Relaxed structures: I-43m Li3NbO4(100) on Im-3 IrP3(100)

1 cell of Li3NbO4(100) on 1 of IrP3(100), with [001] along [001]; the film is strained by −4.1% and −4.1% in the plane and +4.5% along its normal. The learned potential PET-MAD placed the film on the substrate, for up to three pairs of terminations. DFT then relaxed up to 6 Å on each side of the interface, with the rest of the substrate held and the rest of the film rigid, and the same atoms of each slab alone.

The interface (24 Ir, 60 Li, 20 Nb, 80 O and 72 P atoms), relaxed in r2SCAN+rVV10:
256
Lattice="8.0195 0 0 0 8.0195 0 0 0 60.48" pbc="T T F"
P 8.014 2.872 7.671
P 8.017 5.144 7.666
P 2.932 0 8.334
P 5.08 0.001 8.333
P 4.004 2.99 8.582
P 4.005 5.03 8.585
Ir 1.95 2.015 9.105
Ir 6.06 2.014 9.107
Ir 1.949 6.005 9.105
Ir 6.061 6.006 9.107
P 8.017 1.093 9.941
P 8.016 6.927 9.937
P 1.126 4.01 9.975
P 6.882 4.009 9.975
P 2.884 1.181 11.047
P 5.126 1.181 11.048
P 2.885 6.838 11.048
P 5.126 6.838 11.05
P 1.169 4.01 12.199
P 6.849 4.011 12.199
P 0.001 1.115 12.265
P 0 6.907 12.265
Ir 2.005 2.005 13.069
Ir 6.015 2.005 13.069
Ir 2.005 6.015 13.069
Ir 6.015 6.015 13.069
P 4.01 2.895 13.905
P 4.01 5.125 13.905
P 2.841 0 13.959
P 5.178 0 13.959
P 1.115 2.841 15.074
P 6.904 2.841 15.074
P 1.115 5.178 15.074
P 6.904 5.178 15.074
P 2.841 0 16.189
P 5.178 0 16.189
P 4.01 2.895 16.242
P 4.01 5.125 16.242
Ir 2.005 2.005 17.079
Ir 6.015 2.005 17.079
Ir 2.005 6.015 17.079
Ir 6.015 6.015 17.079
P 0 1.115 17.915
P 0 6.904 17.915
P 1.169 4.01 17.969
P 6.851 4.01 17.969
P 2.895 1.169 19.084
P 5.125 1.169 19.084
P 2.895 6.851 19.084
P 5.125 6.851 19.084
P 1.169 4.01 20.199
P 6.851 4.01 20.199
P 0 1.115 20.252
P 0 6.904 20.252
Ir 2.005 2.005 21.089
Ir 6.015 2.005 21.089
Ir 2.005 6.015 21.089
Ir 6.015 6.015 21.089
P 4.01 2.895 21.925
P 4.01 5.125 21.925
P 2.841 0 21.978
P 5.178 0 21.978
P 1.115 2.841 23.093
P 6.904 2.841 23.093
P 1.115 5.178 23.093
P 6.904 5.178 23.093
P 2.841 0 24.208
P 5.178 0 24.208
P 4.01 2.895 24.262
P 4.01 5.125 24.262
Ir 2.005 2.005 25.098
Ir 6.015 2.005 25.098
Ir 2.005 6.015 25.098
Ir 6.015 6.015 25.098
P 0 1.112 25.902
P 0 6.905 25.905
P 1.169 4.009 25.968
P 6.849 4.009 25.968
P 2.891 1.164 27.127
P 5.126 1.163 27.126
P 2.888 6.837 27.134
P 5.127 6.839 27.131
P 0 1.1 28.215
P 1.148 4.005 28.197
P 6.867 4.004 28.195
P 8.019 6.926 28.224
Ir 1.933 2.019 29.085
Ir 6.085 2.013 29.091
Ir 1.931 6.009 29.115
Ir 6.084 6.008 29.116
P 4.009 2.986 29.678
P 4.007 5.02 29.66
P 2.942 0.002 29.924
P 5.08 0.003 29.894
P 0.002 2.866 30.491
P 8.009 5.176 30.563
O 7.983 5.375 32.212
Li 2.169 1.278 32.547
Li 4.024 7.459 32.644
Li 3.934 3.354 32.671
Li 2.204 5.385 32.697
Li 6.043 1.216 32.751
O 6.219 3.52 32.848
O 1.973 3.426 32.873
O 4.106 5.384 32.884
O 6.122 7.291 32.854
Li 0.055 7.46 32.855
O 0.082 1.315 33.087
O 4.07 1.385 33.111
O 2.058 7.348 33.111
Nb 0.163 3.118 33.151
Nb 5.899 5.464 33.15
Nb 4.187 1.508 34.975
O 0.049 3.448 35.022
O 6.08 5.402 34.997
Nb 1.952 7.255 34.972
O 6.028 1.378 35.211
O 4.077 3.344 35.224
Li 2.077 3.5 35.234
O 2.06 5.419 35.229
O 0.101 7.339 35.2
Li 6.181 7.411 35.246
O 2.119 1.312 35.324
Li 7.966 1.314 35.269
Li 4.029 5.267 35.297
O 4.018 7.439 35.311
Li 6.109 3.406 35.38
Li 0.051 5.356 35.525
Li 0.032 3.39 37.129
O 4.017 1.317 37.23
Li 6.084 5.354 37.176
O 2.118 7.432 37.233
Li 6.178 1.347 37.266
O 0.1 1.37 37.316
O 2.056 3.332 37.331
Li 4.047 3.476 37.278
Li 2.095 5.27 37.292
O 4.078 5.421 37.33
O 6.031 7.376 37.325
Li 7.971 7.408 37.281
Nb 1.945 1.488 37.543
O 6.087 3.385 37.494
O 0.04 5.367 37.498
Nb 4.186 7.27 37.547
O 2.07 1.352 39.417
Nb 5.953 3.244 39.366
Nb 0.18 5.498 39.37
O 4.063 7.391 39.421
Li 0.038 1.254 39.624
O 6.074 1.404 39.583
Li 2.176 3.4 39.623
O 4.111 3.361 39.581
Li 3.959 5.342 39.622
O 2.023 5.379 39.577
O 0.059 7.338 39.584
Li 6.095 7.492 39.624
O 0.009 3.43 39.685
O 6.122 5.313 39.689
Li 4.039 1.337 39.775
Li 2.096 7.403 39.773
Li 2.09 1.335 41.505
Li 4.042 7.411 41.506
O 6.136 3.417 41.598
O 8.018 5.324 41.596
Li 6.104 1.252 41.664
O 0.067 1.406 41.705
O 2.024 3.369 41.699
Li 3.959 3.388 41.658
Li 2.177 5.35 41.658
O 4.109 5.371 41.7
O 6.07 7.338 41.703
Li 0.03 7.489 41.66
O 4.056 1.357 41.865
Nb 0.183 3.247 41.917
Nb 5.949 5.497 41.914
O 2.078 7.385 41.863
Nb 4.189 1.488 43.738
Nb 1.944 7.254 43.735
O 0.053 3.381 43.789
O 6.08 5.362 43.786
O 6.033 1.369 43.946
O 0.101 7.371 43.95
Li 7.968 1.332 43.991
O 4.069 3.329 43.953
Li 2.085 3.482 43.992
Li 4.048 5.264 43.992
O 2.065 5.414 43.951
Li 6.185 7.41 43.991
O 2.112 1.303 44.057
Li 6.105 3.394 44.142
Li 0.029 5.347 44.144
O 4.019 7.439 44.054
Li 0.033 3.401 45.875
Li 6.099 5.345 45.873
O 4.008 1.314 45.965
Li 6.187 1.34 46.027
Li 4.04 3.48 46.029
Li 2.094 5.262 46.033
O 2.126 7.427 45.967
Li 7.969 7.397 46.026
O 0.099 1.361 46.069
O 2.06 3.328 46.072
O 4.076 5.415 46.074
O 6.033 7.379 46.068
O 6.087 3.375 46.232
O 0.047 5.367 46.234
Nb 1.939 1.487 46.282
Nb 4.193 7.257 46.286
Nb 5.953 3.244 48.104
Nb 0.18 5.498 48.107
O 2.07 1.352 48.155
O 4.063 7.391 48.158
O 6.069 1.401 48.311
O 4.108 3.362 48.31
O 2.026 5.377 48.308
O 0.063 7.341 48.312
Li 0.033 1.257 48.362
O 0.006 3.422 48.413
Li 2.17 3.396 48.362
Li 3.963 5.344 48.361
O 6.127 5.319 48.414
Li 6.101 7.485 48.363
Li 4.045 1.341 48.496
Li 2.089 7.399 48.491
Li 2.092 1.333 50.211
Li 4.042 7.403 50.206
O 6.128 3.42 50.328
O 0.007 5.32 50.326
Li 6.107 1.248 50.361
O 0.064 1.395 50.429
O 2.033 3.363 50.426
Li 3.958 3.399 50.358
Li 2.179 5.338 50.358
O 4.102 5.376 50.428
O 6.072 7.345 50.429
Li 0.03 7.489 50.36
O 4.083 1.374 50.576
Nb 0.191 3.237 50.647
Nb 5.945 5.502 50.649
O 2.054 7.363 50.576
Nb 4.16 1.447 52.442
Nb 1.98 7.288 52.441
O 0.058 3.369 52.502
O 6.077 5.37 52.504
O 2.158 1.268 52.829
O 5.997 1.345 52.795
Li 7.989 1.331 52.764
O 4.059 3.282 52.804
Li 6.089 3.377 52.807
Li 2.102 3.462 52.766
Li 4.042 5.276 52.775
Li 0.051 5.357 52.813
O 2.081 5.452 52.798
O 0.144 7.39 52.8
Li 6.176 7.407 52.771
O 3.976 7.472 52.843

The strained slab of I-43m Li3NbO4(100) alone (60 Li, 20 Nb and 80 O atoms), relaxed in r2SCAN+rVV10:
160
Lattice="8.0195 0 0 0 8.0195 0 0 0 33.6" pbc="T T F"
Li 6.099 1.247 6.835
Li 2.069 1.336 6.787
O 0.038 1.429 6.816
O 1.976 3.366 6.816
Li 3.969 3.379 6.835
O 6.167 3.449 6.76
Li 2.157 5.325 6.832
O 4.148 5.339 6.816
O 7.974 5.255 6.754
O 6.085 7.276 6.816
Li 4.054 7.37 6.786
Li 0.025 7.456 6.831
O 4.062 1.343 7.108
O 2.061 7.361 7.108
Nb 0.14 3.265 7.176
Nb 5.984 5.44 7.176
Nb 4.19 1.471 8.961
O 0.061 3.344 9.041
O 6.062 5.363 9.041
Nb 1.932 7.233 8.96
O 6.034 1.351 9.189
O 4.07 3.315 9.189
O 2.052 5.39 9.191
O 0.089 7.354 9.19
O 2.11 1.294 9.287
Li 7.963 1.316 9.254
Li 2.088 3.462 9.257
Li 4.034 5.245 9.257
O 4.012 7.411 9.288
Li 6.18 7.389 9.257
Li 6.094 3.374 9.41
Li 0.029 5.331 9.415
Li 0.032 3.373 11.128
Li 6.088 5.334 11.127
O 4.011 1.294 11.205
O 2.111 7.413 11.207
O 0.095 1.349 11.308
Li 6.176 1.32 11.257
O 2.055 3.31 11.309
Li 4.039 3.457 11.258
Li 2.082 5.249 11.263
O 4.067 5.397 11.311
O 6.026 7.357 11.31
Li 7.966 7.385 11.259
Nb 1.94 1.465 11.52
O 6.081 3.361 11.468
O 0.039 5.346 11.47
Nb 4.181 7.243 11.523
Nb 5.947 3.227 13.339
Nb 0.174 5.48 13.343
O 2.064 1.335 13.39
O 4.057 7.374 13.394
Li 0.032 1.237 13.597
O 6.068 1.387 13.556
O 4.105 3.344 13.554
Li 2.17 3.383 13.596
Li 3.953 5.325 13.595
O 2.017 5.362 13.55
O 0.053 7.321 13.557
Li 6.089 7.475 13.597
Li 4.033 1.32 13.748
O 0.003 3.412 13.658
O 6.116 5.296 13.662
Li 2.09 7.386 13.746
Li 2.083 1.318 15.477
Li 4.036 7.394 15.479
Li 6.098 1.235 15.637
Li 3.953 3.37 15.631
O 6.129 3.4 15.571
Li 2.171 5.333 15.631
O 8.012 5.307 15.569
Li 0.024 7.472 15.633
O 0.06 1.388 15.678
O 2.018 3.352 15.672
O 4.103 5.353 15.673
O 6.064 7.32 15.677
O 4.05 1.34 15.839
O 2.071 7.368 15.836
Nb 0.177 3.23 15.89
Nb 5.943 5.479 15.887
Nb 4.183 1.47 17.711
Nb 1.937 7.236 17.708
O 0.047 3.364 17.762
O 6.074 5.345 17.759
O 6.027 1.352 17.919
O 4.063 3.311 17.926
O 2.058 5.396 17.924
O 0.095 7.354 17.923
O 2.106 1.286 18.03
Li 7.962 1.315 17.964
Li 2.079 3.465 17.965
Li 4.042 5.247 17.965
O 4.013 7.422 18.027
Li 6.179 7.392 17.964
Li 6.099 3.377 18.115
Li 0.023 5.33 18.117
Li 0.027 3.384 19.848
Li 6.093 5.327 19.846
O 4.002 1.297 19.938
O 2.12 7.41 19.94
O 0.093 1.344 20.042
Li 6.181 1.323 20
O 2.054 3.311 20.045
Li 4.034 3.462 20.002
Li 2.088 5.245 20.006
O 4.07 5.398 20.047
O 6.027 7.362 20.041
Li 7.963 7.38 19.999
O 6.081 3.358 20.205
O 0.041 5.35 20.207
Nb 1.933 1.469 20.255
Nb 4.186 7.24 20.259
O 2.064 1.335 22.128
Nb 5.947 3.227 22.077
Nb 0.174 5.48 22.08
O 4.057 7.374 22.131
Li 0.027 1.24 22.335
O 6.063 1.383 22.284
O 4.102 3.345 22.283
Li 2.164 3.379 22.335
Li 3.957 5.326 22.334
O 2.02 5.36 22.281
O 0.057 7.324 22.285
Li 6.095 7.468 22.336
O 0 3.405 22.387
O 6.121 5.302 22.387
Li 4.039 1.324 22.469
Li 2.083 7.382 22.464
Li 2.086 1.316 24.184
Li 4.036 7.386 24.179
Li 6.101 1.231 24.334
Li 3.952 3.381 24.331
O 6.122 3.403 24.301
O 0.001 5.303 24.299
Li 2.173 5.321 24.331
Li 0.024 7.471 24.333
O 0.058 1.377 24.402
O 2.027 3.346 24.399
O 4.096 5.359 24.401
O 6.066 7.327 24.402
O 4.077 1.357 24.549
O 2.048 7.346 24.549
Nb 0.185 3.22 24.62
Nb 5.939 5.485 24.622
Nb 4.154 1.429 26.415
Nb 1.973 7.27 26.414
O 0.052 3.352 26.475
O 6.071 5.353 26.477
Li 7.982 1.313 26.737
Li 2.095 3.444 26.739
Li 4.036 5.259 26.748
Li 6.169 7.39 26.744
O 2.152 1.251 26.802
O 5.99 1.328 26.768
O 4.053 3.265 26.776
Li 6.083 3.36 26.779
Li 0.045 5.34 26.786
O 2.075 5.434 26.772
O 0.138 7.372 26.773
O 3.97 7.454 26.816
